Relaxed structures: MoTe2 on PtSSe

In the stack, the two sheets are strained by up to about 3% to share a cell.

The stack (Mo7Pt7S7Se7Te14), relaxed in r2SCAN+rVV10:
42
Lattice="9.457 0 0 -4.7285 8.19 0 0 0 23.8623" pbc="T T F"
S 4.053 0.779 6.983
S 0.673 1.949 6.983
S 6.756 3.121 6.983
S 3.377 4.29 6.982
S 0 5.461 6.982
S -3.377 6.631 6.984
S 2.703 7.799 6.983
Pt 0 0 8.225
Pt 6.081 1.169 8.221
Pt 2.701 2.339 8.222
Pt -0.675 3.51 8.222
Pt 5.404 4.682 8.223
Pt 2.027 5.85 8.222
Pt -1.352 7.02 8.223
Se 2.028 0.388 9.598
Se 8.108 1.566 9.595
Se 4.726 2.729 9.588
Se 1.348 3.901 9.599
Se -2.025 5.071 9.597
Se 4.05 6.239 9.599
Se 0.68 7.407 9.594
Te 7.738 0.556 13.283
Te 1.66 1.734 13.28
Te 5.042 2.902 13.291
Te -1.038 4.068 13.279
Te 2.336 5.241 13.278
Te 5.716 6.41 13.279
Te -0.37 7.58 13.283
Mo 0.31 0.17 15.066
Mo 3.687 1.34 15.067
Mo 7.066 2.509 15.068
Mo 0.986 3.681 15.067
Mo 4.363 4.852 15.067
Mo -1.717 6.019 15.067
Mo 1.66 7.19 15.067
Te 7.741 0.56 16.852
Te 1.661 1.73 16.851
Te 5.039 2.9 16.852
Te -1.041 4.07 16.851
Te 2.337 5.24 16.851
Te 5.714 6.41 16.851
Te -0.366 7.58 16.851
